Relaxed structures: P213 RhSi(111) on P63mc ZnO(0001)B

1 cell of RhSi(111) on 4 of ZnO(0001)B, with [1-10] along [11-20]; the film is strained by −2.3% and −2.3% in the plane and +2.3% along its normal. The learned potential PET-MAD placed the film on the substrate, for up to three pairs of terminations. DFT then relaxed up to 6 Å on each side of the interface, with the rest of the substrate held and the rest of the film rigid, and the same atoms of each slab alone.

The interface (36 O, 20 Rh, 20 Si and 36 Zn atoms), relaxed in r2SCAN+rVV10:
112
Lattice="6.4641 0 0 3.232 5.5981 0 0 0 50.4" pbc="T T F"
O 6.467 0.006 7.048
Zn 1.461 0.849 8.075
Zn 5.008 0.847 8.073
Zn 3.236 3.92 8.071
O 3.234 1.876 8.506
Zn 6.466 3.741 8.71
O 6.465 1.903 8.967
O 4.874 4.66 8.971
O 8.056 4.659 8.969
Zn 3.234 1.869 10.586
Zn 6.466 1.839 10.916
Zn 4.822 4.685 10.921
Zn 8.108 4.684 10.918
O 1.668 0.968 11.452
O 4.8 0.967 11.451
O 3.234 3.676 11.451
O 6.465 3.735 11.488
Zn 1.616 0.933 13.431
Zn 4.848 0.933 13.431
Zn 3.232 3.732 13.431
Zn 6.464 3.732 13.431
O 3.232 1.866 14.056
O 6.464 1.866 14.056
O 4.848 4.665 14.056
O 8.08 4.665 14.056
Zn 3.232 1.866 16.032
Zn 6.464 1.866 16.032
Zn 4.848 4.665 16.032
Zn 8.08 4.665 16.032
O 1.616 0.933 16.657
O 4.848 0.933 16.657
O 3.232 3.732 16.657
O 6.464 3.732 16.657
Zn 1.616 0.933 18.633
Zn 4.848 0.933 18.633
Zn 3.232 3.732 18.633
Zn 6.464 3.732 18.633
O 3.232 1.866 19.258
O 6.464 1.866 19.258
O 4.848 4.665 19.258
O 8.08 4.665 19.258
Zn 3.232 1.866 21.234
Zn 6.464 1.866 21.234
Zn 4.848 4.665 21.234
Zn 8.08 4.665 21.234
O 1.616 0.933 21.859
O 4.848 0.933 21.859
O 3.232 3.732 21.859
O 6.464 3.732 21.859
Zn 1.616 0.933 23.835
Zn 4.848 0.933 23.835
Zn 3.232 3.732 23.835
Zn 6.464 3.732 23.835
O 3.232 1.866 24.46
O 6.464 1.866 24.46
O 4.848 4.665 24.46
O 8.08 4.665 24.46
Zn 3.143 1.789 26.436
Zn 6.473 1.879 26.447
Zn 8.104 4.749 26.37
Zn 4.878 4.67 26.453
O 3.222 3.704 26.856
O 6.532 3.758 27.022
O 4.832 0.984 27.078
O 1.54 0.901 27.241
Zn 2.98 3.684 28.747
Zn 6.962 3.997 28.913
Zn 4.771 0.844 29.044
Zn 1.525 0.76 29.304
O 4.846 4.34 29.28
O 3.119 1.858 29.499
O 6.112 2.283 29.874
Si 5.114 3.392 30.657
Rh 8.629 4.787 30.813
Rh 3.215 2.359 31.631
Rh 7.046 1.31 31.806
Rh 6.043 5.215 31.854
Si 4.837 0.772 32.542
Si 7.618 3.534 32.539
Si 3.75 4.631 32.57
Rh 5.387 2.993 33.394
Si 2.128 1.124 33.611
Rh 2.79 3.34 34.413
Rh 6.351 0.549 34.509
Rh 7.013 5.037 34.5
Si 4.37 1.723 35.331
Si 6.992 2.744 35.325
Si 4.788 4.5 35.338
Rh 2.154 1.13 36.16
Si 8.618 4.852 36.346
Rh 6.016 1.481 37.229
Rh 3.768 3.192 37.229
Rh 6.373 4.283 37.227
Si 3.762 0.883 38.096
Si 1.554 2.631 38.095
Si 4.378 5.444 38.099
Rh 8.619 4.852 38.892
Si 5.385 2.987 39.082
Rh 7.011 1.299 39.979
Rh 3.111 2.421 39.978
Rh 6.033 5.237 39.977
Si 4.791 0.761 40.831
Si 7.613 3.584 40.834
Si 3.758 4.614 40.831
Rh 5.388 2.986 41.541
Si 2.154 1.125 41.936
Rh 6.384 0.625 42.731
Rh 2.845 3.307 42.73
Rh 6.935 5.037 42.727
Si 4.298 1.605 43.426
Si 7.132 2.737 43.421
Si 4.736 4.628 43.426

The strained slab of P213 RhSi(111) alone (20 Rh and 20 Si atoms), relaxed in r2SCAN+rVV10:
40
Lattice="6.4641 0 0 3.232 5.5981 0 0 0 25.6" pbc="T T F"
Rh 8.592 4.858 6.495
Si 5.367 2.989 6.607
Rh 6.973 1.415 7.391
Rh 3.195 2.385 7.385
Rh 5.92 5.173 7.386
Si 4.759 0.766 8.156
Si 7.593 3.583 8.156
Si 3.737 4.625 8.154
Rh 5.367 2.99 9.114
Si 2.133 1.123 9.216
Rh 6.339 0.545 10.09
Rh 2.76 3.366 10.089
Rh 6.996 5.058 10.087
Si 4.352 1.715 10.981
Si 6.977 2.751 10.98
Si 4.766 4.506 10.981
Rh 2.133 1.125 11.776
Si 8.597 4.856 11.98
Rh 5.994 1.485 12.863
Rh 3.746 3.197 12.863
Rh 6.352 4.288 12.86
Si 3.74 0.887 13.73
Si 1.532 2.635 13.729
Si 4.356 5.448 13.733
Rh 8.597 4.856 14.526
Si 5.364 2.992 14.716
Rh 6.989 1.304 15.613
Rh 3.089 2.426 15.612
Rh 6.012 5.242 15.611
Si 4.77 0.765 16.465
Si 7.592 3.589 16.468
Si 3.736 4.619 16.465
Rh 5.366 2.991 17.174
Si 2.132 1.13 17.57
Rh 6.363 0.63 18.365
Rh 2.824 3.312 18.364
Rh 6.913 5.041 18.361
Si 4.276 1.61 19.06
Si 7.11 2.742 19.055
Si 4.714 4.633 19.06

The interface (36 O, 20 Rh, 20 Si and 36 Zn atoms), relaxed in r2SCAN+rVV10:
112
Lattice="6.4641 0 0 3.232 5.5981 0 0 0 50.4" pbc="T T F"
Zn 3.262 1.895 7.081
Zn 6.437 1.898 7.086
Zn 4.85 4.635 7.085
O 1.617 0.942 7.34
O 4.85 0.963 7.353
O 3.241 3.739 7.353
O 6.46 3.741 7.357
Zn 4.848 0.887 9.288
Zn 3.189 3.76 9.291
Zn 6.507 3.761 9.294
Zn 1.617 0.937 9.425
O 3.239 1.874 9.967
O 6.459 1.873 9.967
O 4.848 4.663 9.968
O 8.081 4.67 10.006
Zn 3.232 1.866 11.942
Zn 6.464 1.866 11.942
Zn 4.848 4.665 11.942
Zn 8.08 4.665 11.942
O 1.616 0.933 12.568
O 4.848 0.933 12.568
O 3.232 3.732 12.568
O 6.464 3.732 12.568
Zn 1.616 0.933 14.543
Zn 4.848 0.933 14.543
Zn 3.232 3.732 14.543
Zn 6.464 3.732 14.543
O 3.232 1.866 15.169
O 6.464 1.866 15.169
O 4.848 4.665 15.169
O 8.08 4.665 15.169
Zn 3.232 1.866 17.144
Zn 6.464 1.866 17.144
Zn 4.848 4.665 17.144
Zn 8.08 4.665 17.144
O 1.616 0.933 17.77
O 4.848 0.933 17.77
O 3.232 3.732 17.77
O 6.464 3.732 17.77
Zn 1.616 0.933 19.745
Zn 4.848 0.933 19.745
Zn 3.232 3.732 19.745
Zn 6.464 3.732 19.745
O 3.232 1.866 20.37
O 6.464 1.866 20.37
O 4.848 4.665 20.37
O 8.08 4.665 20.37
Zn 3.232 1.866 22.346
Zn 6.464 1.866 22.346
Zn 4.848 4.665 22.346
Zn 8.08 4.665 22.346
O 1.616 0.933 22.971
O 4.848 0.933 22.971
O 3.232 3.732 22.971
O 6.464 3.732 22.971
Zn 1.546 0.944 24.943
Zn 4.9 0.955 24.948
Zn 6.45 3.642 24.932
Zn 3.295 3.754 24.919
O 3.217 1.863 25.538
O 8.083 4.643 25.454
O 6.46 1.849 25.626
O 4.897 4.68 25.65
Zn 8.029 4.465 27.336
Zn 3.138 1.916 27.417
Zn 5 4.605 27.587
O 3.267 3.768 28.023
O 4.602 0.661 28.215
O 6.572 3.651 28.351
O 2.136 0.683 28.756
Zn 6.034 1.915 28.953
Si 3.594 0.505 29.602
Zn 3.106 4.036 29.902
Rh 6.934 3.922 30.676
Rh 0.658 0.899 31.002
Rh 4.5 2.159 31.056
Si 8.397 5.471 31.739
Si 2.267 2.516 31.782
Si 4.717 4.402 31.811
Rh 2.99 0.388 32.637
Si 6.234 2.249 32.773
Rh 7.825 3.902 33.558
Rh 0.381 0.018 33.702
Rh 3.96 2.825 33.704
Si 4.616 0.627 34.538
Si 1.978 1.67 34.531
Si 5.636 4.483 34.542
Rh 6.249 2.276 35.351
Si 2.98 4.14 35.538
Rh 1.386 0.196 36.422
Rh 3.634 1.908 36.422
Rh 7.223 4.703 36.419
Si 5.636 0.758 37.288
Si 7.844 2.506 37.289
Si 5.228 3.543 37.292
Rh 3.003 4.135 38.109
Si 3.003 0.401 38.283
Rh 0.727 0.973 39.163
Rh 4.634 2.087 39.165
Rh 6.878 3.744 39.162
Si 2.408 2.633 40.055
Si 4.603 4.367 40.054
Si 8.467 5.399 40.055
Rh 3.004 0.403 40.717
Si 6.234 2.263 41.037
Rh 3.899 2.767 41.919
Rh 7.838 4.035 41.914
Rh 3.74 5.589 41.915
Si 4.69 0.634 42.765
Si 1.96 1.742 42.772
Si 5.599 4.419 42.77
Rh 6.236 2.265 43.374

The strained slab of P213 RhSi(111) alone (20 Rh and 20 Si atoms), relaxed in r2SCAN+rVV10:
40
Lattice="6.4641 0 0 3.232 5.5981 0 0 0 26.88" pbc="T T F"
Si 3.023 0.389 6.826
Rh 0.744 0.925 7.626
Rh 4.62 2.101 7.63
Rh 6.935 3.754 7.635
Si 2.431 2.585 8.312
Si 4.648 4.383 8.305
Si 8.45 5.41 8.312
Rh 3.02 0.392 9.3
Si 6.253 2.256 9.431
Rh 0.413 0.021 10.306
Rh 4.005 2.834 10.31
Rh 7.877 3.917 10.308
Si 4.638 0.629 11.173
Si 2.006 1.673 11.173
Si 5.649 4.468 11.172
Rh 6.253 2.255 11.988
Si 3.021 4.123 12.176
Rh 1.402 0.184 13.062
Rh 3.65 1.895 13.062
Rh 7.24 4.69 13.059
Si 5.652 0.745 13.928
Si 7.86 2.493 13.928
Si 5.244 3.53 13.932
Rh 3.02 4.122 14.749
Si 3.019 0.388 14.923
Rh 0.744 0.96 15.803
Rh 4.651 2.074 15.804
Rh 6.894 3.731 15.802
Si 2.425 2.62 16.695
Si 4.62 4.354 16.694
Si 8.483 5.386 16.695
Rh 3.021 0.39 17.357
Si 6.25 2.25 17.676
Rh 3.916 2.755 18.558
Rh 7.854 4.022 18.553
Rh 3.756 5.576 18.555
Si 4.706 0.621 19.405
Si 1.976 1.729 19.412
Si 5.615 4.406 19.41
Rh 6.252 2.252 20.014

The interface (36 O, 20 Rh, 20 Si and 36 Zn atoms), relaxed in r2SCAN+rVV10:
112
Lattice="6.4641 0 0 3.232 5.5981 0 0 0 50.4" pbc="T T F"
O 6.467 0.006 6.795
Zn 1.461 0.849 7.822
Zn 5.008 0.847 7.82
Zn 3.236 3.92 7.818
O 3.234 1.876 8.254
Zn 6.466 3.741 8.457
O 6.465 1.903 8.714
O 4.874 4.66 8.719
O 8.056 4.659 8.716
Zn 3.234 1.869 10.333
Zn 6.466 1.839 10.663
Zn 4.822 4.685 10.668
Zn 8.108 4.684 10.665
O 1.668 0.968 11.199
O 4.8 0.967 11.198
O 3.234 3.676 11.198
O 6.465 3.735 11.235
Zn 1.616 0.933 13.178
Zn 4.848 0.933 13.178
Zn 3.232 3.732 13.178
Zn 6.464 3.732 13.178
O 3.232 1.866 13.804
O 6.464 1.866 13.804
O 4.848 4.665 13.804
O 8.08 4.665 13.804
Zn 3.232 1.866 15.779
Zn 6.464 1.866 15.779
Zn 4.848 4.665 15.779
Zn 8.08 4.665 15.779
O 1.616 0.933 16.405
O 4.848 0.933 16.405
O 3.232 3.732 16.405
O 6.464 3.732 16.405
Zn 1.616 0.933 18.38
Zn 4.848 0.933 18.38
Zn 3.232 3.732 18.38
Zn 6.464 3.732 18.38
O 3.232 1.866 19.006
O 6.464 1.866 19.006
O 4.848 4.665 19.006
O 8.08 4.665 19.006
Zn 3.232 1.866 20.981
Zn 6.464 1.866 20.981
Zn 4.848 4.665 20.981
Zn 8.08 4.665 20.981
O 1.616 0.933 21.606
O 4.848 0.933 21.606
O 3.232 3.732 21.606
O 6.464 3.732 21.606
Zn 1.616 0.933 23.582
Zn 4.848 0.933 23.582
Zn 3.232 3.732 23.582
Zn 6.464 3.732 23.582
O 3.232 1.866 24.207
O 6.464 1.866 24.207
O 4.848 4.665 24.207
O 8.08 4.665 24.207
Zn 3.271 1.979 26.133
Zn 6.402 1.872 26.221
Zn 4.849 4.561 26.169
Zn 7.999 4.669 26.175
O 1.633 0.907 26.445
O 4.773 0.926 26.823
O 3.171 3.801 26.864
O 6.452 3.723 27.036
Zn 1.99 0.857 28.27
Zn 4.679 0.814 28.821
O 6.622 1.521 28.924
Zn 2.948 3.827 28.863
Zn 6.759 3.617 29.068
O 3.169 1.964 29.205
O 4.607 4.911 29.433
Si 0.402 0.452 30.23
Rh 8.167 5.056 31.016
Rh 1.556 2.281 31.286
Rh 5.587 3.86 31.349
Si 2.955 0.545 32.031
Si 5.519 1.646 32.021
Si 3.405 3.45 32.107
Rh 0.702 0.054 32.835
Si 7.198 3.725 33.06
Rh 4.583 0.377 33.89
Rh 2.348 2.08 33.996
Rh 4.933 3.202 34.024
Si 6.584 1.55 34.824
Si 2.942 4.371 34.809
Si 5.57 5.387 34.807
Rh 7.199 3.781 35.639
Si 3.966 1.885 35.839
Rh 5.572 0.242 36.714
Rh 1.714 1.333 36.711
Rh 4.589 4.128 36.714
Si 6.183 2.493 37.584
Si 2.335 3.531 37.581
Si 6.59 5.279 37.58
Rh 3.958 1.901 38.401
Si 0.725 0.037 38.575
Rh 1.368 2.292 39.454
Rh 5.589 3.95 39.456
Rh 8.146 5.063 39.455
Si 2.958 0.638 40.347
Si 5.558 1.669 40.346
Si 3.363 3.403 40.347
Rh 0.727 0.036 41.009
Si 7.189 3.773 41.328
Rh 4.694 0.447 42.207
Rh 2.329 2.001 42.206
Rh 4.854 3.269 42.211
Si 6.553 1.617 43.062
Si 2.915 4.294 43.064
Si 5.645 5.403 43.057
Rh 7.19 3.771 43.666
